Relaxed structures: P63/mmc Zr(10-10) on Pbca HfO2(010)

3 cells of Zr(10-10) on 2 of HfO2(010), with [0001] along [001]; the film is strained by +3.8% and +1.4% in the plane and −1.9% along its normal. The learned potential PET-MAD placed the film on the substrate, for up to three pairs of terminations. DFT then relaxed up to 6 Å on each side of the interface, with the rest of the substrate held and the rest of the film rigid, and the same atoms of each slab alone.

The interface (Hf32O64Zr30), relaxed in r2SCAN+rVV10:
126
Lattice="0 5.2138 0 -10.074 0 0 0 0 46.08" pbc="T T F"
O -8.017 3.417 7.008
O -2.98 3.417 7.008
O -5.501 4.408 7.011
O -0.464 4.408 7.011
Hf -6.383 2.945 8.017
Hf -1.346 2.945 8.017
Hf -8.902 4.876 8.016
Hf -3.865 4.876 8.016
O -7.588 1.197 8.824
O -2.551 1.197 8.824
O -5.07 1.41 8.824
O -0.033 1.41 8.824
O -10.036 3.901 9.437
O -7.517 3.921 9.437
O -4.999 3.901 9.437
O -2.48 3.921 9.437
Hf -6.284 0.232 10.272
Hf -1.247 0.232 10.272
Hf -8.803 2.375 10.272
Hf -3.766 2.375 10.272
O -9.44 0.657 11.215
O -4.403 0.657 11.215
O -6.922 1.951 11.216
O -1.885 1.951 11.216
O -9.419 3.249 12.03
O -4.382 3.249 12.03
O -6.901 4.573 12.03
O -1.864 4.573 12.03
Hf -6.267 2.79 12.972
Hf -1.23 2.79 12.972
Hf -8.786 5.031 12.972
Hf -3.749 5.031 12.972
O -5.049 1.242 13.885
O -0.012 1.242 13.885
O -7.568 1.365 13.885
O -2.531 1.365 13.885
O -7.543 3.849 14.354
O -2.506 3.849 14.354
O -10.062 3.972 14.354
O -5.025 3.972 14.354
Hf -6.325 0.183 15.268
Hf -1.288 0.183 15.268
Hf -8.844 2.424 15.268
Hf -3.807 2.424 15.268
O -8.218 0.645 16.202
O -3.181 0.645 16.202
O -5.699 1.962 16.202
O -0.662 1.962 16.202
O -8.218 3.252 17.021
O -3.181 3.252 17.021
O -5.699 4.569 17.021
O -0.662 4.569 17.021
Hf -6.325 2.79 17.955
Hf -1.288 2.79 17.955
Hf -8.844 5.031 17.955
Hf -3.807 5.031 17.955
O -7.543 1.242 18.869
O -2.506 1.242 18.869
O -10.062 1.365 18.869
O -5.025 1.365 18.869
O -5.049 3.849 19.338
O -0.012 3.849 19.338
O -7.568 3.972 19.338
O -2.531 3.972 19.338
Hf -6.267 0.183 20.252
Hf -1.23 0.183 20.252
Hf -8.786 2.424 20.252
Hf -3.749 2.424 20.252
O -9.416 0.645 21.188
O -4.388 0.663 21.203
O -6.916 1.944 21.212
O -1.878 1.947 21.219
O -9.432 3.254 21.994
O -4.368 3.279 21.995
O -6.894 4.545 21.976
O -1.859 4.568 21.997
Hf -6.22 2.759 22.94
Hf -1.217 2.796 22.95
Hf -8.758 5.02 22.928
Hf -3.73 5.056 22.955
O -7.524 1.238 23.93
O -10.055 1.288 23.858
O -5 1.309 23.878
O -2.486 1.311 23.971
O -7.5 3.795 24.275
O -2.463 3.863 24.331
O -10.026 3.982 24.346
O -4.983 3.986 24.334
Hf -8.796 2.413 25.176
Hf -6.302 0.106 25.338
Hf -1.239 0.178 25.311
Hf -3.742 2.474 25.273
O -5.084 1.377 26.392
O -0.051 1.429 26.465
O -7.551 1.431 26.557
O -2.57 1.282 26.65
Zr -6.114 2.858 27.66
Zr -4.194 0.143 27.993
Zr -9.379 2.891 28.055
Zr -2.507 2.946 28.162
Zr -7.685 0.109 28.299
Zr -0.917 0.255 28.276
Zr -4.441 2.227 30.275
Zr -7.568 2.271 30.396
Zr -0.838 2.283 30.48
Zr -5.917 4.796 30.905
Zr -2.671 4.902 30.873
Zr -9.271 4.842 31.007
Zr -9.286 2.254 32.989
Zr -5.928 2.254 32.989
Zr -2.57 2.254 32.989
Zr -7.606 4.861 33.833
Zr -4.248 4.861 33.833
Zr -0.89 4.861 33.833
Zr -7.617 2.261 35.769
Zr -4.258 2.261 35.769
Zr -0.901 2.261 35.769
Zr -9.292 4.865 36.511
Zr -5.934 4.865 36.511
Zr -2.576 4.865 36.511
Zr -9.301 2.256 38.384
Zr -5.943 2.256 38.384
Zr -2.585 2.256 38.384
Zr -7.624 4.86 39.05
Zr -4.266 4.86 39.05
Zr -0.908 4.86 39.05

The strained slab of P63/mmc Zr(10-10) alone (Zr30), relaxed in r2SCAN+rVV10:
30
Lattice="0 5.2138 0 -10.074 0 0 0 0 25.6" pbc="T T F"
Zr -9.301 2.261 7.04
Zr -5.938 2.259 7.034
Zr -2.579 2.26 7.037
Zr -7.619 4.877 7.787
Zr -4.26 4.878 7.787
Zr -0.903 4.877 7.785
Zr -7.617 2.281 9.669
Zr -4.255 2.281 9.669
Zr -0.897 2.28 9.671
Zr -9.294 4.891 10.441
Zr -5.936 4.892 10.439
Zr -2.58 4.892 10.44
Zr -9.293 2.287 12.38
Zr -5.935 2.287 12.38
Zr -2.577 2.287 12.38
Zr -7.613 4.894 13.224
Zr -4.255 4.894 13.224
Zr -0.897 4.894 13.224
Zr -7.624 2.294 15.16
Zr -4.266 2.294 15.16
Zr -0.908 2.294 15.16
Zr -9.299 4.898 15.903
Zr -5.941 4.898 15.903
Zr -2.583 4.898 15.903
Zr -9.308 2.288 17.775
Zr -5.95 2.288 17.775
Zr -2.592 2.288 17.775
Zr -7.631 4.893 18.441
Zr -4.273 4.893 18.441
Zr -0.915 4.893 18.441
